Relaxed structures from a DFT study of an N dangling bond (backed by two Si) near the interface of nitrided SiO2 on Si(001)

They can include metastable forms and reference structures, such as a clean host or a free molecule. Learned potentials proposed many of the starting structures, and made any amorphous part.

A reaction's end (H6N9O79Si169, charge +1), relaxed in r2SCAN:
263
Lattice="12.1738 0 0 0 12.1738 0 0.1774 0.0424 29.7856" pbc="T T T"
O 0.746 5.76 0.127
O 4.836 9.745 0.078
Si 10.716 11.703 0.313
Si 1.616 0.285 0.351
O 7.264 2.499 0.381
Si 4.031 5.391 0.531
Si 6.314 10.287 0.528
Si 5.767 1.963 0.643
Si 8.789 3.055 0.56
O 1.303 3.405 0.636
Si 10.77 7.87 0.574
Si 8.487 7.002 0.713
Si 3.388 9.231 0.69
Si 0.077 6.337 1.549
Si 9.885 1.288 1.705
Si 1.438 2.204 1.737
Si 10.947 9.864 1.792
Si 5.812 12.137 1.846
Si 4.859 3.693 1.899
Si 8.619 4.974 1.879
Si 3.746 7.276 1.877
Si 7.341 8.649 1.899
Si 2.395 10.903 1.934
H 7.161 12.013 2.65
Si 11.695 1.853 3.127
Si 10.566 5.446 3.086
Si 1.833 6.745 3.125
Si 3.092 2.973 3.247
Si 6.746 4.344 3.185
Si 5.552 7.912 3.233
Si 9.171 9.292 3.23
Si 0.587 10.287 3.241
Si 8.318 0.723 3.383
Si 4.149 11.598 3.351
Si 9.86 7.333 4.444
Si 0.062 0.017 4.537
Si 11.067 3.662 4.527
Si 2.433 4.881 4.488
Si 7.36 2.518 4.56
Si 6.151 6.111 4.605
Si 1.259 8.501 4.588
Si 4.908 9.737 4.583
Si 3.696 1.256 4.699
Si 8.641 10.997 4.717
Si 9.228 3.084 5.903
Si 0.671 4.279 5.923
Si 4.273 5.488 5.883
Si 8.033 6.726 5.869
Si 11.608 7.917 5.922
Si 3.09 9.127 5.941
Si 6.73 10.388 5.948
Si 1.845 0.622 5.974
Si 5.571 1.848 5.966
Si 10.484 11.61 6.003
Si 6.151 0.021 7.325
Si 9.816 1.27 7.302
Si 1.264 2.472 7.306
Si 4.921 3.693 7.281
Si 8.607 4.915 7.27
Si 0.054 6.103 7.285
Si 3.698 7.297 7.287
Si 7.386 8.535 7.259
Si 11.044 9.737 7.314
Si 2.484 10.954 7.299
Si 7.994 0.629 8.65
Si 6.758 4.314 8.627
Si 5.545 7.917 8.622
Si 9.191 9.151 8.647
Si 11.626 1.874 8.673
Si 3.099 3.071 8.653
Si 10.417 5.516 8.655
Si 1.876 6.708 8.659
Si 0.688 10.335 8.678
Si 4.308 11.579 8.654
Si 0.068 0.014 9.99
Si 3.691 1.234 9.996
Si 7.374 2.472 9.969
Si 11.035 3.709 10.017
Si 2.513 4.903 10.033
Si 6.158 6.125 10.025
Si 9.793 7.334 10.028
Si 4.911 9.734 9.996
Si 8.586 10.969 10.008
Si 1.273 8.511 10.051
Si 5.535 1.857 11.303
Si 9.197 3.098 11.329
Si 6.738 10.347 11.339
Si 10.43 11.571 11.343
Si 1.878 0.608 11.371
Si 0.689 4.29 11.388
Si 4.333 5.546 11.409
Si 7.978 6.722 11.405
Si 11.606 7.934 11.413
Si 3.096 9.128 11.403
Si 9.844 1.264 12.626
Si 6.087 12.187 12.637
Si 1.316 2.446 12.72
Si 4.992 3.68 12.683
Si 8.592 4.875 12.751
Si 12.224 6.096 12.762
Si 3.718 7.36 12.836
Si 7.345 8.555 12.752
Si 11.002 9.78 12.768
Si 2.429 10.944 12.754
Si 7.964 0.665 13.855
Si 11.653 1.82 14.045
Si 3.193 3.061 14.02
Si 4.275 11.563 14.043
Si 6.775 4.255 14.116
Si 10.421 5.422 14.129
Si 9.163 9.187 14.104
Si 1.833 6.738 14.151
Si 5.573 7.982 14.205
Si 0.617 10.36 14.199
Si 8.529 11.137 15.308
Si 3.76 1.234 15.384
Si 7.412 2.363 15.362
Si 2.526 4.845 15.37
Si 9.792 7.293 15.378
Si 12.19 0.055 15.533
Si 11.047 3.573 15.493
Si 6.167 6.049 15.502
Si 1.184 8.528 15.6
Si 4.963 9.889 15.556
Si 5.757 1.29 16.628
Si 1.868 0.923 16.741
Si 9.368 2.418 16.673
Si 0.882 3.874 16.713
Si 4.172 5.823 16.73
Si 7.933 6.978 16.725
Si 6.619 11.231 16.698
Si 10.115 12.182 16.695
Si 3.189 8.895 16.808
Si 11.382 8.075 16.885
H 10.796 9.444 16.938
O 3.713 7.362 17.026
O 7.251 8.494 17.012
O 1.393 2.41 17.282
H 5.584 1.852 17.993
O 0.724 4.895 17.971
O 2.336 12.154 18.003
O 9.022 3.222 18.105
O 4.226 5.167 18.226
N 9.96 11.347 18.242
N 3.007 9.49 18.449
O 0.414 10.485 18.376
N 7.182 10.806 18.357
Si 7.039 9.102 18.519
Si 1.954 10.8 18.817
Si 8.409 6.689 19.02
O 5.566 8.726 19.027
Si 8.471 11.668 19.098
Si 11.193 7.469 19.238
Si 11.198 10.585 19.206
O 8.193 1.096 19.284
O 8.135 8.283 19.413
Si 8.378 2.699 19.503
Si 0.839 5.227 19.549
O 7.14 5.844 19.541
Si 4.071 8.74 19.613
Si 3.806 5.593 19.741
N 9.948 6.207 19.669
O 0.428 6.797 19.732
O 6.902 3.289 19.877
O 3.706 7.196 19.952
N 10.964 9.023 20.044
O 2.339 4.98 20.089
O 11.88 4.347 20.299
O 1.96 11.04 20.413
O 11.336 11.708 20.392
Si 6.542 4.731 20.538
O 8.757 11.153 20.614
Si 10.359 4.8 20.697
O 4.946 4.924 20.682
N 9.39 3.298 20.792
O 4.046 9.628 20.975
Si 10.085 11.676 21.425
Si 2.911 10.581 21.637
Si 10.726 9.014 21.778
O 7.339 4.988 21.931
O 9.819 0.897 22.101
O 10.468 5.347 22.242
O 9.416 8.187 22.233
Si 9.299 2.401 22.304
O 3.465 11.946 22.3
O 10.481 10.494 22.428
O 12.028 8.463 22.575
O 2.155 9.714 22.759
O 7.83 2.24 23.02
O 5.835 0.502 23.085
O 10.358 3.015 23.346
Si 7.035 5.643 23.375
Si 10.972 4.493 23.527
O 5.438 5.518 23.456
O 7.415 7.211 23.533
Si 4.295 0.324 23.553
O 0.407 4.439 23.595
Si 0.938 9.097 23.598
Si 8.724 8.162 23.707
Si 6.979 1.232 23.976
O 2.881 5.241 23.993
O 3.846 1.786 24.138
O 8.37 9.648 24.286
O 7.777 4.78 24.532
O 7.914 0.083 24.574
Si 4.357 5.434 24.62
O 1.422 7.892 24.561
O 0.361 10.248 24.567
Si 1.556 4.64 24.699
H 9.638 7.531 24.653
O 4.135 11.417 24.753
O 10.363 5.045 24.918
Si 8.723 10.99 25.134
O 10.28 11.44 25.075
O 6.179 1.964 25.23
Si 4.622 2.469 25.416
O 1.861 3.291 25.533
O 4.646 4.09 25.485
O 4.503 6.797 25.479
Si 8.962 4.643 25.631
Si 11.652 10.907 25.729
O 1.075 5.646 25.85
Si 0.872 7.221 25.924
O 5.34 9.396 25.896
Si 4.345 10.664 26.148
O 9.042 3.141 26.241
O 11.475 7.45 26.19
Si 5.238 7.863 26.451
O 0.341 12.055 26.47
O 2.964 10.026 26.733
O 8.357 10.749 26.693
O 6.715 7.362 26.803
N 3.764 2.049 26.879
O 8.692 5.644 26.853
O 11.244 9.887 26.913
Si 2.281 2.934 27.054
O 1.659 7.79 27.202
O 9.198 8.194 27.251
Si 10.798 8.4 27.3
O 4.861 11.755 27.255
O 10.796 1.5 27.491
Si 8.127 7.008 27.475
H 7.266 1.314 27.6
Si 9.383 2.264 27.564
Si 12.241 0.845 27.741
O 1.159 2.014 27.732
O 4.255 7.942 27.744
Si 2.832 8.734 27.713
N 8.219 1.043 27.813
Si 4.208 0.862 28.027
O 2.332 4.244 28.036
Si 8.434 11.547 28.095
O 9.509 3.308 28.823
O 11.337 8.073 28.778
O 9.842 11.349 28.902
O 2.966 0.416 28.976
O 5.338 1.524 28.993
O 7.288 10.84 29.004
O 7.917 6.798 29.056
H 5.131 5.636 29.169
O 2.507 9.148 29.233
N 0.219 0.097 29.325
Si 2.091 4.696 29.587

A reaction's end (H6N9O79Si169, charge +1), relaxed in r2SCAN:
263
Lattice="12.1738 0 0 0 12.1738 0 0.1774 0.0424 29.7856" pbc="T T T"
O 0.728 5.766 0.115
O 4.861 9.848 0.14
Si 10.714 11.717 0.317
Si 1.626 0.298 0.358
O 7.278 2.428 0.408
Si 5.713 2.198 0.497
Si 4.007 5.465 0.514
Si 8.809 3.027 0.576
O 1.318 3.424 0.641
Si 10.773 7.873 0.584
Si 6.367 10.313 0.578
Si 8.498 6.981 0.707
Si 3.408 9.293 0.704
H 5.446 0.998 1.51
Si 0.07 6.331 1.552
Si 9.845 1.249 1.738
Si 1.423 2.211 1.733
Si 10.947 9.869 1.792
Si 4.837 3.797 1.91
Si 8.621 4.957 1.877
Si 3.741 7.326 1.883
Si 7.355 8.616 1.902
Si 2.421 10.938 1.963
Si 6.163 11.963 2.208
Si 11.675 1.839 3.116
Si 10.565 5.434 3.09
Si 1.833 6.743 3.121
Si 8.082 0.636 3.242
Si 3.094 2.949 3.235
Si 6.762 4.333 3.202
Si 5.557 7.907 3.246
Si 9.173 9.282 3.237
Si 0.597 10.291 3.24
Si 4.203 11.557 3.396
Si 9.857 7.321 4.445
Si 0.049 0.013 4.535
Si 7.373 2.478 4.545
Si 11.062 3.646 4.525
Si 2.441 4.87 4.48
Si 6.151 6.102 4.611
Si 1.249 8.493 4.588
Si 4.897 9.695 4.636
Si 3.718 1.241 4.7
Si 8.589 11.011 4.672
Si 9.214 3.078 5.894
Si 0.671 4.27 5.913
Si 4.272 5.476 5.887
Si 8.032 6.719 5.875
Si 11.6 7.91 5.922
Si 1.844 0.616 5.96
Si 5.582 1.853 5.969
Si 3.067 9.099 5.963
Si 6.733 10.369 5.962
Si 10.441 11.607 5.97
Si 6.147 0.014 7.323
Si 9.806 1.263 7.291
Si 1.264 2.464 7.299
Si 4.919 3.685 7.288
Si 8.604 4.904 7.268
Si 0.052 6.094 7.28
Si 3.689 7.276 7.301
Si 7.384 8.523 7.272
Si 11.024 9.743 7.294
Si 2.477 10.95 7.296
Si 7.99 0.623 8.648
Si 6.757 4.309 8.63
Si 5.54 7.905 8.627
Si 9.191 9.143 8.649
Si 11.62 1.865 8.661
Si 3.094 3.063 8.655
Si 10.414 5.507 8.652
Si 1.866 6.692 8.667
Si 0.671 10.333 8.665
Si 4.303 11.572 8.652
Si 3.686 1.226 9.996
Si 7.37 2.464 9.969
Si 11.032 3.699 10.012
Si 2.506 4.89 10.039
Si 6.154 6.117 10.03
Si 9.794 7.326 10.027
Si 1.263 8.509 10.043
Si 4.905 9.727 9.995
Si 8.581 10.963 10.007
Si 0.061 12.182 9.985
Si 5.531 1.85 11.302
Si 9.194 3.09 11.328
Si 6.734 10.34 11.337
Si 10.426 11.565 11.342
Si 1.871 0.6 11.369
Si 0.681 4.279 11.391
Si 4.328 5.537 11.412
Si 7.976 6.716 11.405
Si 11.604 7.927 11.413
Si 3.088 9.122 11.399
Si 9.84 1.257 12.626
Si 6.083 12.18 12.637
Si 1.311 2.437 12.721
Si 4.988 3.672 12.684
Si 8.59 4.868 12.75
Si 12.22 6.089 12.762
Si 3.713 7.354 12.833
Si 7.343 8.549 12.751
Si 10.999 9.774 12.767
Si 2.425 10.937 12.753
Si 7.96 0.658 13.856
Si 11.648 1.811 14.047
Si 3.19 3.052 14.02
Si 4.271 11.556 14.042
Si 6.773 4.248 14.116
Si 10.418 5.415 14.13
Si 9.161 9.181 14.104
Si 1.83 6.73 14.151
Si 5.569 7.976 14.202
Si 0.614 10.353 14.199
Si 8.527 11.131 15.31
Si 3.758 1.227 15.383
Si 7.41 2.357 15.363
Si 2.525 4.838 15.369
Si 9.79 7.287 15.378
Si 12.187 0.048 15.535
Si 11.045 3.566 15.494
Si 6.165 6.044 15.499
Si 1.183 8.521 15.6
Si 4.96 9.882 15.557
Si 5.755 1.283 16.629
Si 1.867 0.917 16.741
Si 9.367 2.409 16.674
Si 0.882 3.867 16.712
Si 4.172 5.815 16.73
Si 7.931 6.972 16.724
Si 6.618 11.225 16.701
Si 10.113 12.176 16.698
Si 3.188 8.888 16.809
Si 11.379 8.072 16.885
H 10.792 9.44 16.936
O 3.712 7.354 17.029
O 7.247 8.487 17.015
O 1.392 2.403 17.283
H 5.581 1.847 17.994
O 0.727 4.892 17.968
O 2.336 12.149 18.003
O 9.021 3.214 18.107
O 4.229 5.161 18.227
N 9.959 11.34 18.246
N 3.007 9.484 18.45
O 0.413 10.479 18.376
N 7.182 10.8 18.361
Si 7.039 9.096 18.523
Si 1.954 10.794 18.816
Si 8.409 6.683 19.017
O 5.566 8.721 19.036
Si 8.472 11.661 19.103
Si 11.194 7.466 19.238
Si 11.2 10.581 19.208
O 8.193 1.09 19.291
O 8.136 8.277 19.414
Si 8.379 2.692 19.506
Si 0.841 5.222 19.546
O 7.141 5.838 19.54
Si 4.069 8.735 19.616
Si 3.806 5.588 19.741
N 9.949 6.203 19.665
O 0.428 6.791 19.732
O 6.903 3.282 19.882
O 3.706 7.191 19.956
N 10.97 9.019 20.05
O 2.34 4.974 20.089
O 11.881 4.34 20.295
O 1.957 11.035 20.413
O 11.339 11.704 20.393
Si 6.543 4.726 20.538
O 8.76 11.15 20.621
Si 10.361 4.797 20.691
O 4.947 4.92 20.684
N 9.393 3.295 20.793
O 4.041 9.623 20.979
Si 10.089 11.674 21.428
Si 2.912 10.587 21.635
Si 10.739 9.015 21.785
O 7.339 4.986 21.932
O 9.828 0.895 22.107
O 10.474 5.35 22.234
O 9.432 8.185 22.245
Si 9.312 2.401 22.307
O 3.474 11.958 22.28
O 10.488 10.494 22.434
O 12.044 8.47 22.584
O 2.16 9.74 22.775
O 7.848 2.241 23.032
O 5.844 0.518 23.071
O 10.374 3.021 23.343
Si 7.042 5.648 23.373
Si 4.302 0.337 23.534
Si 10.983 4.502 23.519
O 5.444 5.531 23.461
O 7.424 7.214 23.531
O 0.417 4.455 23.592
Si 0.944 9.113 23.61
Si 8.734 8.162 23.715
Si 6.985 1.232 23.975
O 2.891 5.25 23.996
O 3.853 1.796 24.125
O 8.371 9.645 24.296
O 7.784 4.785 24.531
O 7.902 0.074 24.585
Si 4.366 5.443 24.625
O 1.441 7.917 24.579
O 0.352 10.262 24.575
Si 1.562 4.654 24.699
H 9.641 7.531 24.667
O 4.146 11.428 24.733
O 10.373 5.061 24.907
O 10.266 11.44 25.103
O 6.182 1.962 25.231
Si 8.711 10.983 25.152
Si 4.625 2.475 25.407
O 1.859 3.301 25.533
O 4.654 4.095 25.485
O 4.51 6.799 25.496
Si 8.975 4.655 25.622
Si 11.648 10.916 25.742
O 1.092 5.661 25.853
Si 0.896 7.236 25.94
O 5.352 9.403 25.87
Si 4.354 10.666 26.122
O 9.063 3.155 26.232
O 11.499 7.462 26.205
Si 5.258 7.877 26.447
O 0.334 12.071 26.476
O 2.974 10.029 26.708
O 8.327 10.739 26.71
O 8.706 5.653 26.846
O 6.736 7.378 26.791
N 3.764 2.053 26.867
O 11.257 9.896 26.931
Si 2.283 2.942 27.051
O 1.692 7.791 27.221
O 4.865 11.757 27.235
O 9.216 8.199 27.262
Si 10.815 8.407 27.314
H 7.314 1.283 27.378
O 10.818 1.539 27.515
Si 8.143 7.015 27.473
Si 9.393 2.278 27.555
O 1.178 2.015 27.741
Si 2.859 8.755 27.715
Si 12.25 0.854 27.755
N 8.227 1.052 27.752
O 4.292 7.978 27.752
Si 4.199 0.855 28.003
O 2.342 4.252 28.034
Si 8.434 11.567 28.096
O 9.477 3.31 28.827
O 11.354 8.074 28.79
O 9.849 11.378 28.889
O 2.98 0.423 28.978
O 5.355 1.524 28.953
O 7.921 6.79 29.05
O 7.29 10.912 29.044
H 5.128 5.674 29.162
O 2.55 9.2 29.228
N 0.228 0.1 29.333
Si 2.083 4.715 29.58

A reaction's end (H6N9O79Si169, charge +1), relaxed in r2SCAN:
263
Lattice="12.1738 0 0 0 12.1738 0 0.1774 0.0424 29.7856" pbc="T T T"
O 0.736 5.756 0.126
O 4.86 9.83 0.143
Si 1.65 0.27 0.339
Si 10.767 11.678 0.258
O 7.295 2.434 0.432
Si 8.774 3.094 0.526
Si 4.028 5.383 0.535
O 1.291 3.4 0.632
Si 10.761 7.875 0.583
Si 6.352 10.342 0.601
Si 5.783 1.893 0.676
Si 8.479 6.994 0.705
Si 3.412 9.261 0.7
Si 10.08 1.38 1.539
Si 0.071 6.336 1.549
Si 1.452 2.196 1.727
Si 10.922 9.873 1.801
Si 4.861 3.667 1.881
Si 8.6 4.977 1.887
Si 3.746 7.281 1.867
Si 7.327 8.627 1.895
Si 2.391 10.905 1.95
Si 5.975 12.165 2.002
H 8.878 0.653 2.322
Si 11.715 1.853 3.145
Si 10.554 5.445 3.084
Si 1.83 6.747 3.118
Si 3.096 2.968 3.243
Si 6.721 4.338 3.186
Si 5.538 7.909 3.241
Si 9.138 9.279 3.23
Si 0.574 10.282 3.237
Si 4.158 11.602 3.337
Si 7.698 0.525 3.462
Si 9.842 7.328 4.446
Si 11.048 3.662 4.528
Si 2.421 4.876 4.48
Si 0.03 12.17 4.539
Si 7.341 2.537 4.588
Si 6.132 6.106 4.608
Si 1.235 8.492 4.585
Si 4.87 9.733 4.586
Si 3.674 1.242 4.696
Si 8.558 10.955 4.728
Si 9.212 3.077 5.91
Si 0.657 4.277 5.92
Si 4.253 5.481 5.886
Si 8.013 6.718 5.872
Si 11.586 7.912 5.923
Si 3.06 9.117 5.942
Si 1.817 0.616 5.972
Si 5.534 1.851 5.981
Si 6.675 10.345 5.985
Si 10.421 11.611 5.979
Si 6.123 0.014 7.33
Si 9.79 1.262 7.305
Si 1.24 2.467 7.304
Si 4.892 3.693 7.297
Si 8.59 4.909 7.272
Si 12.207 6.098 7.286
Si 3.672 7.289 7.29
Si 7.356 8.507 7.285
Si 11.007 9.742 7.297
Si 2.458 10.948 7.297
Si 6.739 4.308 8.631
Si 5.514 7.899 8.637
Si 9.169 9.144 8.65
Si 7.969 0.622 8.653
Si 11.604 1.867 8.672
Si 3.071 3.065 8.661
Si 10.397 5.511 8.658
Si 1.853 6.7 8.662
Si 0.655 10.333 8.67
Si 4.28 11.573 8.658
Si 3.667 1.228 10.002
Si 7.353 2.465 9.972
Si 11.013 3.702 10.018
Si 2.488 4.897 10.039
Si 6.135 6.112 10.036
Si 9.775 7.329 10.031
Si 1.247 8.51 10.047
Si 4.887 9.727 9.999
Si 8.564 10.963 10.011
Si 12.22 12.182 9.99
Si 5.514 1.85 11.305
Si 9.176 3.091 11.332
Si 6.717 10.34 11.341
Si 10.409 11.566 11.345
Si 1.855 0.6 11.375
Si 0.666 4.282 11.393
Si 4.31 5.536 11.416
Si 7.959 6.717 11.408
Si 11.587 7.928 11.416
Si 3.071 9.123 11.403
Si 9.825 1.258 12.629
Si 6.068 12.18 12.64
Si 1.296 2.439 12.723
Si 4.973 3.671 12.687
Si 8.573 4.869 12.753
Si 12.205 6.09 12.765
Si 3.698 7.355 12.836
Si 7.327 8.55 12.754
Si 10.984 9.775 12.77
Si 2.41 10.937 12.758
Si 7.945 0.659 13.858
Si 11.634 1.813 14.05
Si 3.176 3.051 14.023
Si 4.257 11.556 14.046
Si 6.757 4.248 14.119
Si 10.404 5.415 14.131
Si 9.146 9.182 14.105
Si 1.816 6.731 14.153
Si 5.554 7.977 14.206
Si 0.599 10.353 14.202
Si 8.513 11.132 15.312
Si 3.745 1.227 15.387
Si 7.396 2.358 15.366
Si 2.514 4.838 15.37
Si 9.779 7.288 15.376
Si 12.175 0.049 15.537
Si 11.032 3.567 15.497
Si 6.152 6.045 15.502
Si 1.17 8.522 15.603
Si 4.948 9.883 15.56
Si 5.742 1.284 16.633
Si 1.854 0.917 16.745
Si 9.354 2.41 16.676
Si 0.871 3.868 16.712
Si 4.16 5.817 16.733
Si 7.922 6.973 16.723
Si 6.606 11.226 16.705
Si 10.101 12.176 16.699
Si 3.175 8.889 16.812
Si 11.369 8.069 16.886
H 10.781 9.437 16.939
O 3.696 7.355 17.029
O 7.243 8.489 17.012
O 1.378 2.404 17.285
H 5.567 1.849 17.997
O 0.724 4.897 17.965
O 2.324 12.15 18.007
O 9.009 3.214 18.108
O 4.22 5.164 18.229
N 9.949 11.338 18.245
O 0.406 10.477 18.378
N 7.172 10.799 18.363
Si 7.031 9.094 18.521
N 2.998 9.485 18.452
Si 1.945 10.795 18.82
Si 8.402 6.679 19.016
O 5.557 8.716 19.026
Si 8.463 11.659 19.105
Si 11.184 7.461 19.238
Si 11.19 10.576 19.206
O 8.186 1.088 19.29
O 8.126 8.272 19.413
Si 8.371 2.69 19.509
Si 0.836 5.222 19.545
O 7.132 5.832 19.53
Si 4.063 8.737 19.616
Si 3.8 5.59 19.745
N 9.941 6.198 19.665
O 0.42 6.789 19.733
O 6.896 3.279 19.885
O 3.699 7.193 19.959
N 10.958 9.015 20.045
O 2.333 4.976 20.091
O 11.876 4.334 20.286
O 1.954 11.036 20.417
O 11.331 11.698 20.392
Si 6.537 4.725 20.537
O 8.752 11.146 20.621
Si 10.358 4.791 20.69
O 4.941 4.922 20.685
N 9.39 3.29 20.792
O 4.045 9.631 20.974
Si 10.082 11.667 21.428
Si 2.913 10.586 21.638
Si 10.732 9.007 21.781
O 7.343 4.99 21.923
O 9.826 0.889 22.104
O 10.484 5.341 22.233
O 9.426 8.175 22.243
Si 9.314 2.396 22.305
O 3.466 11.955 22.293
O 10.479 10.485 22.431
O 12.041 8.462 22.568
O 2.165 9.719 22.766
O 7.85 2.24 23.028
O 5.838 0.525 23.066
O 10.382 3.011 23.336
Si 7.046 5.64 23.37
Si 4.302 0.336 23.543
Si 10.994 4.49 23.517
O 5.45 5.516 23.457
O 7.423 7.206 23.535
O 0.429 4.436 23.595
Si 0.942 9.102 23.597
Si 8.732 8.155 23.715
Si 6.984 1.233 23.971
O 2.898 5.244 23.994
O 3.855 1.791 24.145
O 8.366 9.636 24.297
O 7.796 4.774 24.519
O 0.347 10.262 24.545
O 7.895 0.064 24.57
Si 4.372 5.437 24.624
O 1.426 7.909 24.574
Si 1.575 4.641 24.702
H 9.646 7.527 24.663
O 4.157 11.419 24.735
O 10.384 5.051 24.903
Si 8.703 10.98 25.145
O 10.257 11.437 25.087
O 6.194 1.969 25.226
Si 4.639 2.474 25.42
O 1.885 3.294 25.539
O 4.662 4.095 25.49
O 4.517 6.801 25.482
Si 8.984 4.643 25.614
Si 11.644 10.912 25.714
O 1.098 5.65 25.851
Si 0.895 7.224 25.939
O 5.363 9.399 25.874
Si 4.368 10.666 26.129
O 9.075 3.136 26.211
O 11.498 7.439 26.218
Si 5.264 7.871 26.441
O 0.324 12.079 26.435
O 2.986 10.027 26.712
O 8.329 10.745 26.706
O 8.713 5.644 26.835
O 6.741 7.365 26.783
N 3.798 2.055 26.891
O 11.265 9.886 26.902
Si 2.311 2.936 27.058
O 1.696 7.788 27.211
O 4.887 11.754 27.237
O 9.218 8.193 27.259
Si 10.816 8.405 27.309
O 10.827 1.542 27.543
Si 9.398 2.28 27.549
Si 8.146 7.003 27.465
H 7.29 1.328 27.625
Si 12.267 0.849 27.725
O 1.198 2.001 27.728
O 4.296 7.965 27.745
Si 2.866 8.746 27.71
N 8.248 1.05 27.802
Si 4.249 0.857 28.03
O 2.339 4.246 28.04
Si 8.44 11.553 28.101
O 9.458 3.364 28.783
O 11.35 8.102 28.795
O 9.872 11.339 28.866
O 3.008 0.413 28.979
O 5.393 1.493 28.993
O 7.925 6.778 29.042
O 7.312 10.89 29.059
H 5.115 5.628 29.162
O 2.552 9.182 29.224
N 0.272 0.056 29.283
Si 2.087 4.695 29.592
